Relaxed surfaces of La4Al3O10 (I4/mmm)

Miller indices refer to the conventional cell with roughly a = 3.8 Å, c = 27.6 Å. A slab's termination, or an adsorbate's site, needn't be the most stable one. Unless it was free, the lattice is the bulk crystal's, which may come from another functional.

A (001) slab (6 Al, 8 La and 20 O atoms), relaxed in PBEsol:
34
Lattice="5.3216 0 0 0 5.3216 0 0 0 27.1626" pbc="T T F"
O 5.205 0.11 7.841
O 2.772 2.542 7.841
La 2.684 0.022 7.973
La 5.292 2.63 7.973
O 1.328 3.987 9.621
O 1.328 1.326 9.765
Al 2.656 2.659 9.753
O 3.988 3.987 9.765
Al 0 5.315 9.753
O 3.988 1.326 9.922
La 5.321 2.658 11.683
O 2.549 2.766 11.662
O 0.106 5.208 11.662
La 2.656 5.316 11.683
O 3.988 1.326 13.406
O 1.328 1.326 13.561
Al 2.658 2.656 13.561
O 3.988 3.987 13.561
Al 5.319 5.317 13.561
O 1.328 3.987 13.715
La 5.317 2.655 15.438
La 2.66 5.319 15.438
O 5.21 0.105 15.459
O 2.767 2.547 15.459
O 1.328 3.987 17.199
O 1.328 1.326 17.356
Al 2.66 2.654 17.368
O 3.988 3.987 17.356
Al 5.316 5.32 17.368
O 3.988 1.326 17.5
La 0.024 2.683 19.149
La 2.632 5.291 19.149
O 2.544 2.771 19.281
O 0.111 5.203 19.281

A (101) slab (18 Al, 24 La and 60 O atoms), relaxed in PBEsol:
102
Lattice="7.5259 0 0 -1.8815 13.9092 0 0 0 26.8251" pbc="T T F"
O 0.001 0.732 7.803
La 1.78 2.075 8.197
La 5.752 2.082 8.197
O 0.006 3.956 8.257
O 3.759 4.228 8.281
La 1.899 5.799 8.656
La 5.626 5.825 8.665
O 5.644 8.103 9.115
O 1.881 8.064 9.181
O 0.01 10.051 9.241
O 3.753 10.057 9.238
Al 1.881 10.092 9.302
Al 5.645 10.069 9.263
O 5.649 11.927 9.465
O 1.878 11.959 9.537
Al 5.643 13.776 9.473
O 1.912 0.081 9.625
O 5.616 0.067 9.622
Al 1.884 13.789 9.71
O 3.776 1.866 9.75
O -0.014 1.9 10.082
Al 3.762 3.748 10.122
O 1.887 3.757 10.146
O 5.641 3.8 10.146
Al 0.003 3.763 10.173
O 0.031 5.75 10.377
O 3.732 5.774 10.476
La -0.004 8.146 10.801
La 3.765 8.161 10.81
O 1.88 9.898 11.135
O 5.646 9.878 11.117
La 3.796 11.796 11.147
La -0.032 11.793 11.151
O 5.645 13.586 11.478
O 1.882 13.669 11.55
La 1.855 1.536 11.808
La 5.67 1.537 11.809
O 3.766 3.468 11.979
O -0.001 3.615 12.041
La 1.888 5.263 12.302
La 5.641 5.271 12.29
O 1.897 7.613 12.647
O 5.629 7.632 12.728
O -0.002 9.604 12.959
O 3.764 9.624 12.966
Al 1.883 9.661 12.952
Al 5.642 9.679 12.966
O 5.651 11.518 13.2
O 1.876 11.515 13.287
O 0 13.4 13.413
Al 1.88 13.415 13.437
O 3.763 13.4 13.413
Al 5.646 13.386 13.388
O 0.006 1.377 13.538
O 3.756 1.374 13.625
Al -0.001 3.23 13.873
Al 3.765 3.212 13.859
O 1.883 3.288 13.866
O 5.643 3.267 13.859
O 3.778 5.259 14.097
O -0.015 5.279 14.178
La -0.006 7.628 14.523
La 3.766 7.62 14.535
O 1.883 9.276 14.784
O 5.641 9.423 14.846
La 0.026 11.355 15.018
La 3.738 11.355 15.016
O 5.644 13.131 15.275
O 1.881 13.214 15.347
La 1.913 1.099 15.674
La 5.612 1.095 15.678
O 0.002 2.993 15.69
O 3.762 3.013 15.708
La 1.886 4.745 16.025
La 5.642 4.731 16.015
O 5.675 7.117 16.349
O 1.85 7.141 16.448
O -0.006 9.134 16.679
Al 1.878 9.128 16.652
O 3.767 9.091 16.679
Al 5.646 9.143 16.703
O 1.895 10.991 16.743
O 5.631 11.026 17.075
Al 5.642 13.011 17.115
O -0.03 12.81 17.2
O 3.791 12.824 17.204
O 0.003 0.932 17.288
O 3.759 0.964 17.361
Al 1.883 13.024 17.352
Al 0 2.799 17.523
O 1.871 2.84 17.584
Al 3.763 2.822 17.562
O 5.655 2.834 17.587
O 0 4.827 17.645
O 3.763 4.788 17.71
La -0.018 7.093 18.169
La 3.781 7.066 18.16
O 5.649 8.663 18.544
O 1.875 8.935 18.568
La 0.101 10.816 18.628
La 3.656 10.809 18.628
O 1.881 12.159 19.022

A (114) slab (15 Al, 20 La and 50 O atoms), relaxed in PBEsol:
85
Lattice="5.3216 0 0 2.6608 14.7731 0 0 0 28.0509" pbc="T T F"
Al 2.648 4.763 7.963
O 7.581 13.447 8.005
O 1.848 0.337 8.144
La 5.463 12.899 8.358
La 5.295 6.166 8.697
O 2.685 6.5 8.958
Al 2.908 14.743 8.986
O 3.99 10.84 9.085
O 6.653 10.787 9.067
O 1.334 4.126 9.16
O 3.947 4.079 9.174
La 2.67 8.924 9.382
O 5.295 8.276 9.535
La 2.698 1.719 9.624
O 5.287 1.665 9.689
Al 5.318 10.257 10.17
O 6.546 14.277 10.211
Al 5.321 3.442 10.255
O 3.848 14.065 10.391
La 2.645 12.015 10.756
La 2.654 5.205 11.072
O 5.306 5.547 11.085
O 5.365 11.975 11.063
O 6.649 9.647 11.42
O 3.987 9.68 11.44
Al 5.308 13.798 11.534
O 1.319 3.113 11.587
O 4.025 3.114 11.637
La 5.301 0.718 12.144
O 2.614 0.861 12.05
O 2.654 7.379 12.122
La 5.309 7.712 12.077
Al 2.647 9.315 12.69
Al 2.646 2.541 12.815
O 6.668 13.469 12.822
O 4.029 13.439 12.878
O 2.642 11.123 13.213
La 5.311 11.139 13.346
La 5.312 4.206 13.483
O 2.644 4.468 13.627
O 3.965 8.87 13.992
O 6.628 8.884 13.979
Al 2.668 12.856 14.025
O 1.304 2.069 14.059
O 3.967 2.055 14.072
O 5.304 6.471 14.424
La 2.651 6.733 14.568
La 5.311 14.574 14.705
O 2.642 14.59 14.838
Al 5.307 8.398 15.236
O 6.668 12.243 15.229
O 4.029 12.273 15.173
Al 5.308 1.624 15.361
O 5.315 3.56 15.929
La 2.64 10.222 15.907
La 2.648 3.227 15.974
O 5.275 10.078 16.001
O 6.686 7.826 16.414
O 3.98 7.827 16.464
Al 5.308 11.915 16.517
O 1.326 1.259 16.611
O 3.989 1.292 16.631
O 2.646 5.392 16.965
La 5.314 5.734 16.979
O 5.365 13.737 16.988
La 2.645 13.697 17.295
O 3.848 11.648 17.66
Al 2.661 7.497 17.796
O 6.546 11.436 17.84
Al 2.658 0.682 17.881
La 5.359 9.22 18.427
O 2.626 9.274 18.362
O 2.634 2.663 18.516
La 5.33 2.015 18.669
O 3.995 6.813 18.891
O 1.286 6.86 18.877
O 1.329 0.099 18.966
O 3.992 0.152 18.984
O 5.345 4.439 19.093
Al 2.908 10.969 19.064
La 2.635 4.773 19.354
La 5.463 12.813 19.693
O 4.509 10.602 19.907
O 2.26 12.265 20.046
Al 5.309 6.177 20.088
